Relaxed point defects in Y2Si2O7 (P-1)

Each is one defect in a periodic cell, named by the atoms that it adds and removes. Nearby atoms may have rearranged, and its site needn't be the most stable one. Unless it was free, the lattice is the bulk crystal's, which may come from another functional.

Cr in place of one Y atom (CrO56Si16Y15, charge -3, atomic moments summing to 3.4 μB), loosely relaxed in r2SCAN:
88
Lattice="-6.3989 -6.6304 -0.0028 -6.8168 6.6374 0.0143 0.2058 0.9297 -11.9933" pbc="T T T"
O -4.847 1.5 -11.965
O -6.331 -1.321 -11.002
O -6.551 5.283 -11.029
O -8.182 -3.769 -10.776
Y -10.837 -0.264 -10.697
Y -4.196 -0.289 -10.693
O -8.377 2.88 -10.724
Y -5.888 -3.632 -10.615
Si -0.796 -0.167 -10.598
Si -7.4 -0.122 -10.606
Y -6.114 2.998 -10.622
O -3.929 -2.546 -10.451
O -4.14 4.104 -10.472
O -6.175 -5.788 -9.836
O -8.687 -0.596 -9.767
Si -9.681 3.036 -9.809
Si -3.081 3.049 -9.843
O -2.058 -0.67 -9.744
O -6.447 0.885 -9.748
O -10.519 1.679 -9.482
O -3.934 1.703 -9.502
O -5.846 -3.191 -8.28
O -9.026 -3.044 -8.264
O -11.15 -0.794 -8.26
O -4.559 -0.75 -8.302
O -6.01 3.402 -8.284
O -9.266 3.544 -8.218
O -1.458 1.262 -7.739
Y -2.317 -0.784 -7.57
Y -8.952 -0.72 -7.578
Y -12.365 1.204 -7.623
Y -5.746 1.255 -7.63
Si -5.46 -1.856 -7.475
O -8.019 1.296 -7.421
Si -5.662 4.729 -7.445
Si -2.37 2.407 -7.105
Si -9.104 2.413 -6.99
O -6.958 5.591 -6.992
O -6.715 -0.956 -6.944
O -3.752 1.643 -6.677
O -10.437 1.632 -6.587
O -4.463 -2.248 -6.213
O -4.73 4.317 -6.14
O -8.235 -3.492 -5.757
O -8.478 3.297 -5.768
O -6.36 -5.18 -5.583
O -9.18 -0.817 -5.372
O -2.606 -0.669 -5.326
O -6.222 2.006 -5.205
Si -3.97 -1.438 -4.87
Si -10.564 -1.448 -4.838
O -5.012 -0.253 -4.581
Si -7.488 2.81 -4.528
Si -7.089 -3.877 -4.416
O -11.626 -0.369 -4.423
Y -3.97 1.792 -4.443
Y -7.287 -0.279 -4.32
Y -0.649 -0.294 -4.264
Cr -11.662 1.815 -4.308
O -3.807 -2.5 -3.654
O -7.191 -2.357 -3.669
O -3.985 4.012 -3.654
O -7.106 4.133 -3.683
O -8.221 1.675 -3.636
O -1.813 1.689 -3.644
O -2.41 -0.751 -2.464
O -9.123 -0.732 -2.473
O -10.928 1.642 -2.34
O -4.304 1.554 -2.27
O -6.495 0.01 -2.22
Si -9.917 -2.091 -2.088
Si -3.297 -2.078 -2.113
O -6.754 6.68 -2.118
Y -8.835 1.256 -1.456
O -9.059 3.498 -1.474
O -8.864 -3.133 -1.434
Y -6.862 -2.078 -1.416
Si -12.153 1.142 -1.441
Si -5.58 1.076 -1.415
Y -7.088 4.549 -1.38
Y -2.129 1.238 -1.337
O -4.543 -1.878 -1.104
O -4.796 4.715 -1.118
O -6.431 -4.347 -0.951
O -6.651 2.261 -0.993
O -8.09 -0.49 -0.043
O -1.563 -0.541 -0.006
O -11.557 0.627 -0.012

Cr in place of one Y atom (CrO56Si16Y15, charge -2, atomic moments summing to 4 μB), loosely relaxed in r2SCAN:
88
Lattice="-6.3989 -6.6304 -0.0028 -6.8168 6.6374 0.0143 0.2058 0.9297 -11.9933" pbc="T T T"
O -4.802 1.498 -11.97
O -11.533 1.461 -11.904
O -6.348 -1.35 -11.036
O -6.556 5.283 -11.009
O -8.218 -3.787 -10.818
Y -10.855 -0.283 -10.662
Y -4.211 -0.317 -10.699
O -8.402 2.846 -10.737
Y -5.928 -3.654 -10.598
Si -0.801 -0.164 -10.577
Si -7.41 -0.148 -10.632
Y -6.142 2.999 -10.631
O -3.956 -2.578 -10.464
O -4.169 4.088 -10.497
Si -3.111 3.035 -9.878
O -8.689 -0.615 -9.778
O -6.437 0.856 -9.793
Si -9.704 3.016 -9.816
O -6.23 -5.795 -9.742
O -2.083 -0.665 -9.745
O -3.937 1.685 -9.484
O -10.53 1.66 -9.449
O -5.869 -3.205 -8.261
O -9.057 -3.06 -8.302
O -11.176 -0.791 -8.253
O -4.574 -0.779 -8.296
O -6.069 3.423 -8.29
O -9.282 3.547 -8.229
Y -5.774 1.233 -7.687
Y -2.338 -0.8 -7.57
Y -8.981 -0.672 -7.589
Y -12.355 1.236 -7.573
O -1.445 1.26 -7.59
Si -5.477 -1.869 -7.454
O -8.003 1.311 -7.466
Si -5.69 4.735 -7.438
Si -2.488 2.384 -7.162
Si -9.094 2.412 -7.015
O -6.735 -0.964 -6.931
O -6.95 5.638 -6.922
O -3.818 1.57 -6.707
O -10.394 1.574 -6.609
O -4.495 -2.273 -6.181
O -4.736 4.269 -6.163
O -8.467 -3.467 -5.784
O -8.482 3.29 -5.782
O -6.259 -4.779 -5.398
O -9.172 -0.844 -5.377
O -2.598 -0.696 -5.324
O -6.25 1.975 -5.186
Si -10.583 -1.456 -4.884
Si -3.965 -1.451 -4.856
Si -7.352 -3.862 -4.605
O -11.661 -0.354 -4.568
O -5.007 -0.267 -4.559
Y -4.07 1.794 -4.46
Si -7.511 2.808 -4.529
Y -7.281 -0.285 -4.322
Y -0.621 -0.299 -4.288
Cr -11.305 1.87 -4.172
O -6.927 -2.52 -3.821
O -8.247 1.665 -3.651
O -1.808 1.694 -3.691
O -4 4.035 -3.672
O -7.115 4.137 -3.696
O -3.797 -2.518 -3.636
O -8.959 -0.804 -2.544
O -2.401 -0.74 -2.47
O -4.282 1.564 -2.283
O -6.459 0.004 -2.225
O -6.733 6.681 -2.171
Si -9.865 -2.09 -2.122
Si -3.262 -2.078 -2.097
O -10.837 1.535 -2.146
O -8.818 -3.16 -1.502
Y -8.75 1.242 -1.453
O -9.009 3.503 -1.48
Y -6.83 -2.1 -1.416
Si -12.158 1.087 -1.375
Si -5.542 1.071 -1.415
Y -7.048 4.566 -1.372
Y -2.137 1.225 -1.315
O -11.125 -1.862 -1.148
O -4.517 -1.89 -1.096
O -6.422 -4.358 -0.975
O -6.612 2.262 -0.996
O -8.092 -0.514 -0.069
O -1.522 -0.535 -0.003

Cr in place of one Y atom (CrO56Si16Y15, atomic moments summing to 2.7 μB), loosely relaxed in r2SCAN:
88
Lattice="-6.3989 -6.6304 -0.0028 -6.8168 6.6374 0.0143 0.2058 0.9297 -11.9933" pbc="T T T"
O -4.914 1.443 -11.963
O -6.343 -1.337 -11.013
O -6.564 5.275 -11.013
O -8.47 2.79 -10.826
O -1.851 2.793 -10.843
Y -10.822 -0.313 -10.724
Y -4.194 -0.32 -10.689
Y -5.943 -3.604 -10.635
Si -7.428 -0.153 -10.612
Si -0.805 -0.166 -10.604
Y -6.165 3 -10.611
O -3.964 -2.579 -10.482
O -4.182 4.074 -10.467
Si -9.738 2.98 -9.858
Si -3.125 3 -9.878
O -6.189 -5.765 -9.848
O -8.707 -0.659 -9.781
O -6.513 0.883 -9.754
O -2.055 -0.642 -9.719
O -3.989 1.676 -9.482
O -10.578 1.642 -9.434
O -5.837 -3.203 -8.281
O -8.996 -3.138 -8.312
O -4.52 -0.757 -8.349
O -9.263 3.489 -8.295
O -11.102 -0.788 -8.167
O -6.072 3.452 -8.222
Y -12.29 1.228 -7.673
Y -5.741 1.23 -7.712
Y -8.835 -0.876 -7.615
Si -5.416 -1.852 -7.511
Y -2.266 -0.921 -7.549
O -1.376 1.189 -7.508
O -8.073 1.223 -7.406
Si -5.658 4.757 -7.369
Si -2.398 2.352 -7.12
O -6.653 -0.942 -6.96
Si -9.081 2.411 -7.038
O -6.88 5.715 -6.849
O -3.794 1.684 -6.628
O -10.447 1.789 -6.399
O -4.404 -2.226 -6.264
O -4.802 4.296 -6.029
O -8.173 -3.429 -5.866
O -8.387 3.405 -5.936
O -9.125 -0.892 -5.402
O -2.576 -0.674 -5.321
O -5.976 -4.689 -4.957
O -6.389 1.885 -4.955
Si -3.941 -1.451 -4.896
Si -10.529 -1.418 -4.832
Si -7.669 2.838 -4.557
Si -7.292 -3.807 -4.514
O -5.007 -0.317 -4.52
O -11.452 -0.135 -4.518
Cr -10.845 1.768 -4.366
Y -4.16 1.782 -4.39
Y -0.619 -0.281 -4.308
Y -7.307 -0.246 -4.308
O -8.747 1.743 -3.929
O -3.779 -2.669 -3.78
O -6.962 -2.458 -3.71
O -1.839 1.717 -3.733
O -7.227 4.135 -3.699
O -4.052 4.063 -3.633
O -2.497 -0.776 -2.542
O -9.141 -0.717 -2.498
O -11.037 1.663 -2.47
Si -3.33 -2.136 -2.182
O -6.6 0.069 -2.243
O -4.357 1.568 -2.227
O -6.74 6.637 -2.198
Si -9.932 -2.078 -2.073
O -8.855 -3.145 -1.504
Si -12.183 1.107 -1.477
O -9.099 3.446 -1.525
Y -6.873 -2.071 -1.394
Si -5.644 1.073 -1.393
Y -7.12 4.504 -1.378
Y -2.216 1.214 -1.314
O -4.607 -1.94 -1.224
Y -8.954 1.217 -1.246
O -4.802 4.711 -1.089
O -6.47 -4.413 -0.976
O -6.72 2.249 -0.962
O -8.148 -0.56 -0.052
O -11.404 0.663 -0.117
O -1.557 -0.582 -0.042

Cr in place of one Y atom (CrO56Si16Y15, charge +2, atomic moments summing to 0.9 μB), loosely relaxed in r2SCAN:
88
Lattice="-6.3989 -6.6304 -0.0028 -6.8168 6.6374 0.0143 0.2058 0.9297 -11.9933" pbc="T T T"
O -4.949 1.467 -11.891
O -1.842 0.621 -11.805
O -6.525 5.617 -11.211
O -6.209 -1.387 -10.899
Y -10.671 -0.403 -10.863
O -8.56 2.906 -10.856
Y -3.945 -0.164 -10.795
Si -0.799 0.093 -10.681
Y -6.246 3.045 -10.608
Cr -6.15 -3.302 -10.506
O -4.371 -3.108 -10.47
Si -7.322 -0.177 -10.54
O -4.133 3.991 -10.524
O -7.905 -3.369 -10.429
O -6.212 -5.313 -10.101
Si -9.8 2.788 -9.853
O -8.595 -0.777 -9.763
O -1.809 -0.662 -9.673
O -6.47 0.942 -9.729
Si -3.04 3.123 -9.737
O -3.575 1.63 -9.53
O -10.326 1.34 -9.385
O -5.928 -3.144 -8.454
O -4.534 -0.773 -8.389
O -9.427 3.514 -8.355
O -11.27 -0.807 -8.312
O -6.11 3.418 -8.274
O -9.14 -2.995 -8.17
Y -12.372 1.232 -7.842
Si -5.498 -1.83 -7.575
Y -2.34 -0.734 -7.596
Y -9.043 -0.644 -7.618
Y -5.83 1.226 -7.603
O -8.065 1.327 -7.484
O -1.379 1.333 -7.549
Si -5.747 4.747 -7.425
Si -9.157 2.436 -7.123
Si -2.457 2.421 -7.077
O -6.751 -0.934 -7.038
O -6.969 5.684 -6.864
O -10.491 1.625 -6.664
O -3.793 1.597 -6.659
O -4.565 -2.3 -6.264
O -4.805 4.305 -6.128
O -8.334 -3.406 -5.759
O -8.603 3.291 -5.843
O -9.262 -0.741 -5.363
O -2.648 -0.698 -5.351
O -6.362 1.878 -5.178
O -6.128 -4.776 -5.089
Si -4.018 -1.47 -4.937
Si -10.602 -1.497 -4.844
O -5.073 -0.325 -4.569
Si -7.602 2.784 -4.605
Si -7.34 -3.85 -4.518
O -11.624 -0.364 -4.355
Y -10.779 1.731 -4.389
Y -4.15 1.713 -4.419
Y -7.335 -0.324 -4.27
Y -0.673 -0.324 -4.314
O -8.507 1.695 -3.765
O -7.128 4.092 -3.786
O -3.799 -2.577 -3.728
O -6.93 -2.538 -3.676
O -1.853 1.66 -3.704
O -3.941 3.965 -3.686
O -9.072 -0.765 -2.503
O -2.322 -0.823 -2.547
O -11.154 1.834 -2.272
Si -3.244 -2.125 -2.163
O -6.517 0.011 -2.218
O -4.307 1.505 -2.218
Si -9.821 -2.163 -2.128
O -6.773 6.738 -1.926
O -8.713 -3.19 -1.501
O -9.016 3.448 -1.524
Y -6.984 4.436 -1.51
Y -6.752 -2.066 -1.358
Si -5.602 1.049 -1.364
Y -2.14 1.175 -1.447
Si -12.076 1.083 -1.197
Y -8.939 1.19 -1.233
O -4.715 4.562 -1.172
O -4.475 -1.871 -1.139
O -6.681 2.237 -0.952
O -6.324 -4.509 -0.408
O -10.978 0.469 -0.185
O -8.013 -0.609 -0.002
